Relaxed structures: amorphous SiO2/HfO2 with an oxide layer of 50% Ga and 50% P

Each slab has the added oxide between SiO2 below and HfO2 above. Learned potentials melted, quenched and relaxed it. DFT then relaxed only its middle, for up to 12 steps.

A slab (Ga4Hf24O112P4Si24), relaxed in r2SCAN:
168
Lattice="10.5 0 0 0 10.5 0 0 0 29" pbc="T T F"
O 4.412 6.795 5.068
O 7.144 5.593 5.169
O 6.762 8.245 5.207
O 9.366 8.758 5.216
O 7.743 0.365 5.402
O 1.712 7.989 5.398
O 1.966 5.513 5.604
Si 6.051 6.814 5.583
O 9.973 4.476 5.651
Si 2.872 6.86 5.789
Si 7.913 9.271 5.797
O 7.751 3.126 5.947
Si 8.308 4.665 5.973
Si 0.274 8.526 6.036
O 5.55 1.588 6.078
Si 7.18 1.645 6.277
Si 0.908 4.649 6.51
O 0.64 10.018 6.527
O 3.124 0.401 6.628
O 1.903 3.441 7.033
Si 4.538 0.977 7.196
O 5.881 6.712 7.195
O 10.245 7.582 7.236
O 8.402 5.485 7.37
O 3.268 7.054 7.366
O 7.734 9.245 7.445
Si 1.796 0.036 7.498
O 4.245 4.676 7.571
O 7.498 1.3 7.855
O 0.429 5.288 7.942
Si 3.195 3.532 8.045
Si 4.544 6.226 7.953
Si 9.655 6.299 8.021
O 5.365 10.351 8.046
O 4.045 2.17 8.153
O 1.057 1.199 8.393
Si 6.973 10.341 8.404
O 2.264 9.379 8.544
O 2.595 4.266 9.366
O 9.144 6.71 9.489
O 4.47 6.173 9.604
O 7.354 10.015 9.896
Si 1.119 1.264 10.04
Si 2.317 9.195 10.148
Si 3.583 5.029 10.406
O 1.73 7.743 10.461
O 10.218 1.878 10.567
O 2.452 2.005 10.568
O 1.237 10.279 10.701
O 3.774 9.348 10.846
O 4.458 3.777 10.978
Si 9.027 6.729 11.097
O 4.822 1.153 11.446
Si 7.647 9.613 11.431
Si 3.76 2.378 11.47
O 8.48 8.215 11.527
O 2.658 5.647 11.597
O 8.09 5.586 11.748
O 10.483 6.272 11.659
Si 1.504 6.778 11.717
Si 9.399 1.704 11.95
O 8.537 0.342 12.037
Si 4.667 10.119 11.986
O 6.178 9.498 12.116
O 8.548 3.023 12.232
Si 8.136 4.442 12.908
O 3.274 2.596 12.97
O 0.102 1.628 13.088
O 1.573 7.567 13.133
O 3.918 10.019 13.404
O 6.686 4.364 13.607
O 9.074 4.786 14.246
P 0.602 1.944 14.505
O 3.923 5.227 14.525
O 1.297 3.342 14.604
Hf 3.425 3.419 14.712
Si 1.516 7.377 14.724
O 1.552 0.853 14.928
Ga 3.122 9.986 14.969
O 2.972 7.951 15.228
O 4.733 1.821 15.252
Ga 7.155 4.963 15.26
O 1.131 5.926 15.264
O 9.163 10.078 15.333
O 9.86 2.275 15.394
O 0.402 8.396 15.426
O 8.493 7.55 15.493
Ga 4.327 6.514 15.729
O 7.062 0.993 15.826
O 6.174 6.465 15.784
P 9.421 8.685 15.873
Hf 10.324 4.606 15.989
P 5.928 1.916 16.18
O 6.404 3.409 16.199
Ga 8.923 1.032 16.507
O 3.186 10.267 16.7
O 3.387 3.586 16.793
O 8.373 4.952 16.802
O 0.997 3.384 17.298
O 3.673 6.402 17.411
Hf 7.397 7.129 17.45
O 9.156 8.735 17.405
O 0.027 0.792 17.657
O 5.574 1.794 17.717
O 0.247 5.712 17.747
O 8.418 2.122 17.931
P 2.38 3.459 17.927
O 6.047 8.44 17.902
Hf 1.858 0.045 18.116
O 6.215 5.471 18.197
O 1.154 8.655 18.183
Hf 7.007 3.614 18.287
Hf 1.902 6.822 18.354
O 2.689 2.112 18.668
O 2.646 4.609 18.94
O 8.621 7.004 19.174
Hf 4.632 5.573 19.441
O 3.471 10.283 19.371
Hf 9.743 1.583 19.479
Hf 4.897 8.753 19.518
Hf 9.82 8.781 19.455
Hf 4.599 1.483 19.558
Hf 9.807 5.228 19.57
O 8.277 3.968 19.69
O 3.379 7.238 19.698
O 8.714 10.37 19.681
O 5.463 3.47 19.772
O 5.867 0.041 20.024
O 0.73 0.081 19.987
O 0.34 3.448 19.972
O 0.627 6.901 20.029
O 5.852 7.03 20.116
O 9.924 1.759 21.635
O 9.922 5.258 21.635
O 9.922 8.758 21.635
O 4.67 1.76 21.659
O 4.669 5.259 21.658
O 4.669 8.759 21.659
O 1.952 1.752 21.844
O 7.197 1.761 21.843
O 1.951 5.254 21.842
O 7.196 5.259 21.843
O 1.952 8.755 21.845
O 7.194 8.76 21.845
Hf 0.837 0.004 22.123
Hf 6.082 0.01 22.14
Hf 0.837 3.503 22.12
Hf 6.082 3.509 22.141
Hf 0.837 7.005 22.12
Hf 6.082 7.008 22.14
Hf 3.417 1.753 23.242
Hf 8.674 1.758 23.223
Hf 3.416 5.253 23.24
Hf 8.674 5.257 23.223
Hf 3.417 8.753 23.242
Hf 8.673 8.758 23.223
O 4.712 0.007 23.615
O 9.965 0.008 23.591
O 4.713 3.507 23.616
O 9.967 3.505 23.591
O 4.713 7.005 23.615
O 9.966 7.009 23.59
O 2.269 0.003 23.663
O 7.526 0.011 23.658
O 2.269 3.504 23.658
O 7.527 3.51 23.659
O 2.269 7.003 23.658
O 7.527 7.008 23.657

A slab (Ga4Hf24O112P4Si24), relaxed in r2SCAN:
168
Lattice="10.5 0 0 0 10.5 0 0 0 30" pbc="T T F"
O 4.008 6.889 5.486
O 0.987 2.714 5.624
O 1.86 5.415 5.612
O 1.375 8.033 5.67
O 0.278 0.039 5.816
O 5.607 4.732 5.856
O 6.736 7.254 5.871
O 9.162 8.438 6.024
Si 2.464 6.873 6.083
O 5.872 1.86 6.207
Si 0.933 4.253 6.245
Si 5.41 6.345 6.18
Si 0.179 8.973 6.323
O 9.908 4.815 6.351
Si 1.073 1.298 6.476
O 6.916 9.828 6.47
O 2.594 0.757 6.697
Si 6.163 3.413 6.673
O 7.766 3.491 6.692
Si 7.649 8.38 6.662
Si 6.219 0.589 7.204
Si 8.824 4.387 7.492
O 2.664 7.051 7.703
O 1.383 4.031 7.775
O 5.21 6.527 7.779
O 4.829 0.07 7.9
O 0.377 8.959 7.921
O 0.527 1.597 8.005
Si 3.307 0.58 8.152
O 5.564 3.476 8.174
O 8.032 5.595 8.171
O 7.292 1.156 8.316
O 7.77 8.082 8.272
Si 3.836 6.4 8.63
O 9.531 3.603 8.732
O 3.392 2.081 8.774
Si 0.557 3.048 8.754
O 3.46 4.846 8.752
Si 4.21 3.451 9.038
O 2.446 10.055 9.114
Si 7.934 6.809 9.238
Si 1.154 9.075 9.335
Si 7.508 1.059 9.889
O 1.381 7.549 9.877
O 4.148 7.184 10.018
O 6.686 6.575 10.221
O 9.238 7.076 10.156
O 9.039 0.795 10.33
O 1.015 2.811 10.294
O 6.531 10.369 10.401
O 0.447 5.207 10.5
O 4.671 3.587 10.576
O 0.23 9.532 10.591
O 7.216 2.428 10.675
Si 0.226 6.784 10.723
Si 5.379 6.992 11.078
Si 0.432 3.856 11.394
Si 9.604 10.282 11.451
O 9.441 3.455 11.882
Si 5.35 4.214 11.896
O 5.783 8.332 11.911
Si 6.641 9.713 11.883
Si 7.877 3.144 11.982
O 6.967 4.473 12.007
O 4.861 5.773 12.053
O 8.284 9.519 12.081
O 0.379 7.053 12.333
O 10.472 0.504 12.64
O 1.317 4.163 12.712
O 5.942 0.271 12.901
O 5.054 3.005 12.957
O 7.515 2.261 13.316
Ga 1.018 5.792 13.391
Si 5.958 1.772 13.542
P 0.17 0.55 14.206
O 0.323 2.053 14.516
O 1.393 10.29 14.676
O 9.372 10.45 14.756
O 5.347 1.569 15.031
O 1.321 5.628 15.136
O 3.208 2.939 15.262
O 10.218 7.477 15.513
Ga 1.445 2.905 15.69
O 2.165 7.844 15.937
P 4.229 2.037 16.036
Ga 9.427 9.094 16.012
P 0.996 6.846 16.113
O 7.688 8.611 16.107
O 3.422 0.791 16.434
Hf 2.152 9.71 16.719
O 4.927 2.782 17.121
O 5.535 9.519 17.12
O 0.197 9.862 17.099
O 0.695 3.292 17.185
P 6.625 8.453 17.203
O 6.108 7.013 17.256
O 0.863 6.319 17.497
O 2.176 8.996 18.54
O 7.276 8.759 18.593
O 1.464 1.15 18.885
O 6.689 1.263 18.917
O 6.714 4.593 18.887
O 4.133 4.733 18.95
O 9.439 1.155 18.968
Hf 0.137 2.818 19.036
O 4.198 1.173 19.089
O 9.702 4.744 19.08
Hf 5.471 6.273 19.12
O 9.831 8.131 19.098
Hf 5.479 2.928 19.226
O 4.601 8.163 19.214
Ga 0.069 6.412 19.303
Hf 0.264 10.008 19.291
Hf 5.513 10.083 19.28
O 1.745 6.465 20.134
O 1.67 3.202 20.303
Hf 8.124 4.689 20.427
O 6.99 6.588 20.401
Hf 2.96 8.273 20.404
Hf 2.785 1.22 20.461
Hf 8.036 1.232 20.474
Hf 2.909 4.781 20.528
Hf 8.229 8.242 20.47
O 6.915 2.972 20.747
O 6.917 9.928 20.743
O 1.647 9.914 20.792
O 9.433 2.926 20.876
O 4.175 2.991 20.918
O 4.166 9.993 20.93
O 9.445 9.982 20.917
O 4.203 6.42 20.952
O 9.442 6.465 20.964
O 3.04 1.217 22.594
O 8.29 1.22 22.583
O 3.04 4.716 22.594
O 8.294 4.722 22.58
O 3.036 8.224 22.595
O 8.29 8.231 22.58
O 0.322 1.222 22.786
O 5.568 1.218 22.788
O 0.322 4.719 22.782
O 5.568 4.722 22.78
O 0.319 8.223 22.787
O 5.566 8.222 22.782
Hf 4.454 2.969 23.075
Hf 9.707 2.969 23.065
Hf 4.453 6.471 23.075
Hf 9.709 6.471 23.064
Hf 4.451 9.97 23.078
Hf 9.705 9.973 23.068
Hf 1.791 1.218 24.18
Hf 7.045 1.219 24.171
Hf 1.79 4.716 24.178
Hf 7.044 4.722 24.165
Hf 1.789 8.22 24.181
Hf 7.043 8.222 24.166
O 8.338 2.972 24.536
O 8.341 6.474 24.533
O 8.339 9.973 24.543
O 0.643 2.97 24.602
O 3.088 2.966 24.55
O 5.899 2.974 24.596
O 0.646 6.468 24.596
O 3.088 6.469 24.551
O 5.899 6.472 24.594
O 0.644 9.971 24.601
O 3.087 9.969 24.556
O 5.897 9.968 24.599

A slab (Ga4Hf24O112P4Si24), relaxed in r2SCAN:
168
Lattice="10.5 0 0 0 10.5 0 0 0 30" pbc="T T F"
O 7.545 0.778 5.467
O 10.329 0.141 5.583
O 1.851 8.677 5.695
O 4.796 1.503 5.811
O 2.401 5.958 5.913
O 2.276 0.732 5.961
O 6.737 3.185 5.979
Si 8.825 0.057 6.196
Si 6.364 1.635 6.224
O 4.416 7.71 6.196
O 8.548 8.969 6.19
Si 2.773 7.508 6.348
Si 1.202 10.078 6.288
O 6.147 5.694 6.391
O 2.776 3.269 6.471
Si 3.366 1.736 6.578
O 0.393 4.509 6.927
Si 2.027 4.667 6.881
Si 6.69 4.343 7.091
O 9.346 6.672 7.132
Si 5.548 6.995 7.152
Si 8.456 7.984 7.456
O 8.212 4.478 7.634
O 8.913 0.657 7.728
Si 9.656 5.201 7.742
O 6.854 7.806 7.664
O 6.475 1.238 7.806
O 2.497 7.604 7.948
O 0.888 9.844 7.879
O 3.584 1.217 8.093
O 5.593 3.934 8.234
O 2.55 5.073 8.369
O 4.798 6.534 8.513
O 4.744 9.242 8.453
Si 7.773 1.135 8.79
O 9.142 8.653 8.761
Si 3.217 6.475 8.859
Si 4.051 10.473 8.966
Si 0.05 9.358 9.181
O 10.115 5.268 9.29
O 8.306 2.524 9.439
Si 5.37 3.706 9.805
O 7.258 0.247 10.041
O 0.94 8.318 10.084
O 5.256 2.119 10.174
O 3.972 4.26 10.348
O 3.119 6.7 10.436
O 10.138 10.474 10.351
O 3.571 0.206 10.489
O 6.674 4.267 10.593
Si 7.972 3.312 10.825
Si 0.026 4.893 10.791
O 1.305 3.871 10.864
Si 4.392 1.337 11.328
Si 2.829 3.851 11.446
O 9.201 4.171 11.378
Si 7.117 0.637 11.625
O 0.261 6.262 11.615
Si 0.881 7.768 11.627
O 7.597 2.171 11.909
Si 9.804 10.224 11.948
O 3.33 2.38 11.982
Si 3.358 6.551 12.039
O 5.569 0.568 12.164
O 8.219 10.184 12.321
O 10.436 8.821 12.421
O 2.867 5.061 12.506
O 2.265 7.679 12.5
O 4.865 6.717 12.579
O 10.463 0.986 12.78
O 9.597 3.122 13.761
O 7.137 5.633 13.788
Si 5.609 6.226 13.98
P 10.205 1.75 14.129
O 4.753 5.012 14.608
Hf 8.311 4.356 14.735
O 4.264 2.051 14.773
O 1.001 1.952 14.92
O 5.521 7.524 14.951
O 9.339 0.98 15.113
O 3.629 10.112 15.307
O 7.037 3.119 15.412
Ga 5.204 3.512 15.418
P 4.003 0.999 15.862
Hf 4.325 8.419 16.243
O 3.169 6.787 16.332
O 8.5 5.59 16.402
O 9.779 3.587 16.519
O 5.327 0.792 16.637
O 2.841 1.513 16.756
Hf 0.107 1.614 16.849
O 8.824 8.736 17.196
O 5.195 3.441 17.284
O 2.597 4.521 17.312
P 9.065 4.6 17.475
O 5.788 8.507 17.525
P 2.886 5.986 17.616
O 8.811 1.325 17.678
Ga 7.467 7.738 17.714
Hf 6.811 1.885 17.765
O 7.86 3.852 18.101
O 0.51 0.048 18.242
O 3.339 9.085 18.166
O 1.733 6.666 18.32
Hf 2.919 2.786 18.428
O 0.89 2.507 18.543
O 9.985 5.227 18.477
O 4.183 6.087 18.506
O 6.887 0.14 18.64
O 7.049 6.258 18.721
Hf 8.932 9.986 18.775
Hf 5.863 4.554 18.899
O 4.148 1.163 19.003
Ga 1.695 9.219 18.98
Hf 5.122 9.733 19.204
O 0.192 8.277 19.536
O 6.306 2.679 19.611
O 7.806 8.55 19.62
O 4.1 3.835 19.652
Hf 0.401 6.417 19.983
Hf 0.748 1.257 20.282
O 5.197 7.955 20.3
O 2.461 2.296 20.545
Ga 4.028 6.519 20.499
O 9.47 0.342 20.611
O 1.97 10.234 20.567
Hf 4.537 2.082 20.75
Hf 7.249 7.051 20.658
O 5.714 5.49 20.805
O 2.268 5.969 20.794
O 9.087 6.079 20.828
O 5.504 0.235 20.895
O 0.461 3.69 22.441
O 3.962 3.69 22.438
O 7.464 3.692 22.436
O 0.454 8.941 22.433
O 3.963 8.94 22.433
O 7.473 8.942 22.433
O 0.461 0.968 22.628
O 3.962 0.965 22.629
O 7.464 0.968 22.625
O 0.459 6.216 22.63
O 3.961 6.215 22.63
O 7.462 6.217 22.625
Hf 2.209 5.101 22.923
Hf 5.712 5.101 22.92
Hf 9.21 5.099 22.921
Hf 9.212 10.349 22.919
Hf 2.209 10.354 22.917
Hf 5.715 10.353 22.915
Hf 0.461 2.434 24.023
Hf 3.962 2.437 24.02
Hf 7.464 2.435 24.019
Hf 0.459 7.688 24.018
Hf 3.962 7.687 24.017
Hf 7.463 7.687 24.016
O 2.211 1.288 24.444
O 5.713 1.288 24.443
O 9.212 1.284 24.446
O 2.212 3.73 24.396
O 5.713 3.729 24.391
O 9.208 3.727 24.395
O 2.21 6.541 24.445
O 5.712 6.54 24.444
O 9.209 6.536 24.446
O 2.208 8.98 24.385
O 5.714 8.98 24.385
O 9.212 8.979 24.396

A slab (Ga4Hf24O112P4Si24), relaxed in r2SCAN:
168
Lattice="10.5 0 0 0 10.5 0 0 0 29" pbc="T T F"
O 3.939 5.173 5.028
O 6.318 6.711 5.005
O 8.316 8.392 5.184
O 9.181 1.003 5.325
O 1.421 1.264 5.259
O 1.202 4.577 5.323
O 3.978 0.631 5.46
O 8.992 4.563 5.521
O 10.44 6.802 5.531
O 5.67 9.144 5.492
O 0.269 9.429 5.46
O 6.534 1.057 5.684
Si 5.37 5.598 5.697
Si 0.126 0.5 5.842
Si 6.825 8.054 5.766
O 6.305 4.277 5.853
Si 2.709 4.539 5.916
Si 9.786 8.22 5.89
Si 10.389 5.257 6.004
Si 5.329 0.082 6.134
Si 2.78 1.459 6.128
O 3.137 3.019 6.213
Si 7.97 1.132 6.407
Si 7.769 4.099 6.511
O 8.038 2.604 7.042
O 4.993 6.322 7.097
O 2.613 5.385 7.3
O 7.034 8.044 7.395
O 0.086 0.824 7.455
O 9.595 8.329 7.505
O 8.042 10.459 7.518
O 2.591 0.856 7.629
O 10.423 5.112 7.638
O 5.168 0.045 7.757
O 7.86 4.992 7.861
Si 3.793 6.082 8.14
Si 8.206 8.943 8.084
Si 1.27 0.757 8.556
Si 9.235 4.966 8.73
O 3.388 7.425 8.962
O 4.521 5.154 9.244
Si 4.923 0.486 9.287
O 4.018 1.812 9.456
O 1.384 2.092 9.466
O 0.94 9.978 9.459
O 9.176 6.322 9.595
O 8.043 8.73 9.669
O 9.533 3.773 9.794
O 4.053 9.79 9.916
O 6.266 0.836 10.132
Si 2.753 2.298 10.321
Si 3.496 8.344 10.286
Si 8.772 7.551 10.524
O 5.842 3.404 10.659
Si 4.573 4.42 10.675
O 3.062 3.788 10.772
Si 0.765 9.286 10.921
O 2.087 8.394 11.04
O 10.089 8.234 11.104
Si 6.525 2.047 11.223
O 8.126 2.271 11.371
Si 9.37 3.299 11.354
O 4.452 7.87 11.532
O 2.557 1.4 11.647
O 7.923 6.978 11.779
O 4.696 5.338 11.949
O 0.146 2.537 12.042
O 0.484 10.404 12.045
O 9.117 4.629 12.257
Si 1.151 1.323 12.467
O 5.913 1.729 12.678
Si 8.355 5.89 12.907
O 5.775 9.363 12.936
P 4.55 8.47 12.97
O 3.283 9.266 13.354
Ga 5.327 5.618 13.558
O 7.11 5.459 13.793
Ga 6.069 0.417 13.875
O 9.502 6.692 13.864
O 1.617 1.25 14.012
O 4.72 7.323 13.955
Ga 2.95 0.171 14.538
O 7.573 10.497 14.749
O 4.524 4.59 14.908
O 4.704 0.466 15.178
P 9.608 7.223 15.307
O 9.86 8.773 15.387
O 9.565 3.333 16.012
O 0.365 6.719 16.021
O 8.29 6.85 15.985
O 10.351 0.923 16.236
P 5.019 4.78 16.323
O 2.599 10.014 16.276
Hf 8.57 10.382 16.309
O 6.269 3.923 16.577
O 5.383 6.281 16.552
P 0.08 2.383 16.686
O 1.524 2.793 16.802
Hf 1.247 8.522 16.771
Ga 4.399 10.291 16.939
O 7.607 1.381 17.236
O 2.782 7.54 17.298
Hf 7.964 3.277 17.433
O 3.907 4.471 17.38
Hf 7.063 7.029 17.587
O 8.075 8.891 17.636
O 5.239 8.827 17.814
O 4.602 1.35 17.987
O 9.905 2.442 18.141
O 8.271 5.38 18.268
O 0.132 8.872 18.297
Hf 3.002 2.69 18.529
Hf 3.785 6.453 18.545
O 5.794 5.74 18.926
O 1.915 1.109 19.034
O 2.09 5.974 19.33
O 7.084 3.241 19.369
Hf 9.047 8.881 19.51
O 1.511 3.541 19.647
O 7.28 7.586 19.63
Hf 5.795 1.583 19.716
Hf 5.627 8.972 19.834
O 7.042 10.43 19.762
Hf 0.333 1.824 19.855
Hf 0.394 5.29 19.89
O 4.311 3.072 20.042
Hf 7.26 5.157 20.014
O 4.317 7.404 20.231
O 4.502 0.067 20.329
O 9.705 0.137 20.272
O 9.692 6.971 20.261
O 9.557 3.755 20.36
O 0.462 1.823 21.921
O 5.713 1.824 21.924
O 0.463 5.332 21.919
O 5.713 5.329 21.923
O 0.464 8.83 21.92
O 5.713 8.83 21.923
O 3.185 1.833 22.117
O 8.435 1.834 22.117
O 3.186 5.332 22.118
O 8.434 5.333 22.115
O 3.185 8.832 22.116
O 8.437 8.831 22.116
Hf 4.301 0.082 22.406
Hf 9.551 0.083 22.404
Hf 4.3 3.583 22.41
Hf 9.548 3.584 22.406
Hf 4.3 7.084 22.407
Hf 9.551 7.083 22.404
Hf 1.715 1.83 23.506
Hf 6.965 1.83 23.508
Hf 1.714 5.332 23.505
Hf 6.965 5.332 23.508
Hf 1.715 8.831 23.505
Hf 6.967 8.831 23.507
O 0.421 0.082 23.877
O 2.862 0.082 23.93
O 5.672 0.083 23.879
O 8.113 0.081 23.93
O 0.422 3.584 23.875
O 2.862 3.582 23.933
O 5.672 3.582 23.881
O 8.113 3.583 23.933
O 0.421 7.084 23.877
O 2.862 7.081 23.931
O 5.672 7.086 23.879
O 8.114 7.08 23.931

A slab (Ga4Hf24O112P4Si24), relaxed in r2SCAN:
168
Lattice="10.5 0 0 0 10.5 0 0 0 30" pbc="T T F"
O 1.486 5.811 5.422
O 1.448 0.438 5.716
O 2.027 2.975 5.678
O 0.643 8.482 5.779
O 9.312 0.175 6.097
O 3.98 1.221 6.094
Si 1.259 4.335 6.136
O 10.128 4.132 6.175
O 6.756 0.891 6.259
Si 1.515 7.2 6.331
O 5.111 9.277 6.34
Si 0.287 9.986 6.338
Si 2.407 1.551 6.412
O 3.102 7.544 6.545
Si 5.26 0.381 6.664
Si 8.188 0.898 7.071
Si 4.492 8.036 7.223
O 8.543 2.497 7.398
Si 9.067 4.085 7.431
O 7.865 5.227 7.352
O 5.612 6.841 7.419
O 1.867 4.511 7.639
O 0.76 6.857 7.738
O 2.063 1.444 8.042
O 0.387 9.993 7.961
Si 6.961 6.324 8.217
O 5.217 0.581 8.265
O 8.077 10.421 8.416
Si 0.943 5.465 8.559
O 10.018 4.666 8.682
O 7.754 7.709 8.65
O 4.125 8.691 8.68
Si 0.948 0.635 8.963
Si 7.722 9.163 9.34
O 6.563 5.276 9.434
Si 4.861 9.972 9.373
O 10.261 1.616 9.651
O 1.543 5.928 9.971
O 6.266 9.388 9.994
O 5.358 2.904 10.115
O 1.58 10.361 10.25
O 7.976 3.012 10.286
Si 6.571 3.917 10.361
O 8.92 8.963 10.415
O 4.202 0.405 10.475
O 2.672 2.624 10.639
Si 4.095 2.076 10.816
Si 9.287 2.191 10.836
Si 1.272 6.704 11.346
O 1.915 8.167 11.529
O 10.171 6.877 11.572
O 7.551 6.985 11.619
Si 8.899 7.867 11.601
Si 1.841 9.779 11.726
O 8.873 0.933 11.844
O 9.954 3.252 11.927
O 6.421 4.561 11.863
O 4.644 1.882 12.412
O 1.94 5.741 12.457
Si 7.13 5.786 12.62
O 3.155 10.1 12.65
O 0.597 10.25 12.712
O 8.895 8.846 12.896
Si 9.493 10.361 12.895
Si 4.408 0.51 13.164
O 8.514 5.19 13.225
Si 9.537 3.984 13.293
O 2.389 3.194 13.516
Si 1.831 4.683 13.629
O 5.766 10.215 13.561
O 6.333 6.366 13.891
O 0.291 4.545 14.118
O 8.809 2.862 14.292
O 8.968 0.217 14.452
O 3.731 0.908 14.73
Ga 2.29 2.138 14.95
O 2.636 5.421 14.893
Ga 6.994 10.483 14.882
O 6.737 1.829 15.271
O 4.901 4.425 15.405
P 7.889 2.789 15.516
Ga 6.337 5.574 15.475
O 0.93 1.179 15.616
P 3.503 4.663 15.93
Ga 3.89 10.095 15.949
O 7.484 4.156 16.01
O 5.567 9.539 16.141
O 2.862 3.326 16.301
Hf 9.961 0.254 16.371
O 10.451 8.745 16.537
O 9.201 6.46 16.561
O 7.955 10.057 16.603
O 8.725 2.17 16.706
O 6.551 6.478 17.032
O 3.604 5.591 17.143
P 10.289 7.345 17.121
O 2.648 9.631 17.082
O 1.125 6.635 17.308
Hf 6.602 9.566 17.892
Hf 7.883 6.194 18.362
O 9.941 0.872 18.461
O 2.596 1.636 18.515
O 0.992 3.752 18.45
O 4.937 0.133 18.56
O 9.621 7.542 18.59
Hf 2.608 6.313 18.721
Hf 8.33 2.285 18.799
O 8.805 4.306 18.827
O 4.163 7.768 18.799
Hf 3.096 9.664 18.986
P 2.147 2.932 19.091
O 3.294 4.029 19.232
O 7.021 8.062 19.176
O 7.341 0.454 19.298
O 1.759 8.094 19.349
O 6.448 2.786 19.551
O 6.404 5.652 19.784
Hf 10.407 4.316 20.203
O 1.254 5.816 20.177
Hf 0.215 0.695 20.331
Hf 5.601 0.893 20.296
Hf 5.091 4.161 20.294
Hf 5.419 7.486 20.297
Hf 0.121 7.651 20.377
O 1.891 10.342 20.377
O 1.439 2.671 20.493
O 9.324 2.42 20.651
O 4.085 5.978 20.785
O 9.334 6.037 20.82
O 4.589 9.48 20.772
O 9.692 9.462 20.806
O 4.328 2.347 20.877
O 0.138 0.722 22.438
O 5.391 0.713 22.45
O 0.14 4.22 22.442
O 5.395 4.215 22.448
O 0.142 7.716 22.442
O 5.395 7.707 22.453
O 2.864 0.708 22.634
O 8.111 0.723 22.642
O 2.865 4.207 22.636
O 8.113 4.224 22.647
O 2.869 7.706 22.641
O 8.113 7.719 22.645
Hf 3.981 2.459 22.927
Hf 9.226 2.472 22.927
Hf 3.983 5.956 22.931
Hf 9.228 5.971 22.931
Hf 3.981 9.459 22.932
Hf 9.226 9.472 22.925
Hf 1.391 0.71 24.022
Hf 6.642 0.717 24.035
Hf 1.392 4.208 24.025
Hf 6.642 4.218 24.038
Hf 1.393 7.708 24.026
Hf 6.644 7.715 24.04
O 0.098 2.467 24.398
O 2.54 2.456 24.449
O 5.348 2.467 24.404
O 0.096 5.966 24.404
O 2.537 5.955 24.45
O 5.345 5.959 24.413
O 0.095 9.471 24.396
O 2.536 9.458 24.449
O 5.345 9.465 24.411
O 7.791 2.469 24.457
O 7.79 5.971 24.463
O 7.788 9.469 24.455
